Relaxed crystal structures

BaFe2N2 (C2/c), relaxed in r2SCAN:
{"group": "I2/c", "cell": {"a": 5.805, "b": 4.65, "c": 11.604, "beta": 92.3}, "sites": [["Ba", "4e", 0, -0.0464, 0.25], ["Fe", "8f", 0.3424, 0.1594, 0.0238], ["N", "8f", 0.6316, 0.1035, 0.1038]]}

BaCaFe2N2 (P-4m2), relaxed in r2SCAN:
{"group": "P-4m2", "cell": {"a": 3.686, "c": 7.865}, "sites": [["Ca", "1a", 0, 0, 0], ["Ba", "1d", 0, 0, 0.5], ["Fe", "2f", 0.5, 0.5, 0.218], ["N", "2g", 0, 0.5, 0.2181]]}

CaFeN (P4/mmm), relaxed in r2SCAN:
{"group": "P4/mmm", "cell": {"a": 3.595, "c": 3.636}, "sites": [["Ca", "1c", 0.5, 0.5, 0], ["Fe", "1b", 0, 0, 0.5], ["N", "1a", 0, 0, 0]]}

BaFe2N2 (Cmmm), relaxed in r2SCAN:
{"group": "Cmmm", "cell": {"a": 4.605, "b": 10.441, "c": 3.5}, "sites": [["Ba", "2a", 0, 0, 0], ["Fe", "4j", 0, 0.3106, 0.5], ["N", "4i", 0, 0.3344, 0]]}

BaFe2N2 (Pmmn), relaxed in r2SCAN:
{"group": "Pmmn", "origin": 2, "cell": {"a": 3.805, "b": 11.915, "c": 3.448}, "sites": [["Ba", "2a", 0.25, 0.25, 0.2348], ["Fe", "4e", 0.25, 0.5321, 0.2828], ["N", "4e", 0.25, 0.0645, 0.7364]]}

BaFeN2 (C2/c), relaxed in r2SCAN:
{"group": "C2/c", "cell": {"a": 6.168, "b": 9.686, "c": 4.657, "beta": 109.95}, "sites": [["Ba", "4e", 0, 0.3503, 0.25], ["Fe", "4e", 0, -0.0069, 0.25], ["N", "8f", 0.1937, 0.0872, 0.1003]]}

BaFeN3 (Cmcm), relaxed in PBEsol:
{"group": "Cmcm", "cell": {"a": 6.314, "b": 8.897, "c": 5.898}, "sites": [["Ba", "4c", 0, 0.7245, 0.25], ["Fe", "4c", 0, 0.0951, 0.25], ["N", "4a", 0, 0, 0], ["N", "4c", 0, 0.2868, 0.25], ["N", "4c", 0, 0.4196, 0.25]]}

BaFeN3 (Amm2), relaxed in r2SCAN:
{"group": "Amm2", "cell": {"a": 6.414, "b": 5.634, "c": 9.428}, "sites": [["Ba", "2a", 0, 0, 0], ["Ba", "2b", 0.5, 0, 0.3125], ["Fe", "4c", 0.2228, 0, 0.6168], ["N", "2a", 0, 0, 0.7279], ["N", "2b", 0.5, 0, 0.6171], ["N", "4c", 0.1, 0, 0.4384], ["N", "4c", 0.4126, 0, 0.9553]]}

CaFeN4 (P-1), relaxed in r2SCAN:
{"group": "P-1", "cell": {"a": 4.827, "b": 5.668, "c": 5.959, "alpha": 65.98, "beta": 67.51, "gamma": 78.64}, "sites": [["Ca", "2i", 0.1691, 0.3349, 0.2604], ["Fe", "2i", 0.371, 0.1831, 0.7673], ["N", "2i", 0.0069, 0.8074, 0.2593], ["N", "2i", 0.2336, 0.9386, 0.1246], ["N", "2i", 0.3464, 0.5233, 0.7901], ["N", "2i", 0.381, 0.7237, 0.5856]]}

BaFeN3 (Cmcm), relaxed in r2SCAN:
{"group": "Cmcm", "cell": {"a": 4.163, "b": 12.613, "c": 5.78}, "sites": [["Ba", "4c", 0, 0.3789, 0.25], ["Fe", "4c", 0, 0.0868, 0.25], ["N", "4a", 0, 0, 0], ["N", "8g", 0.1478, 0.6785, 0.25]]}
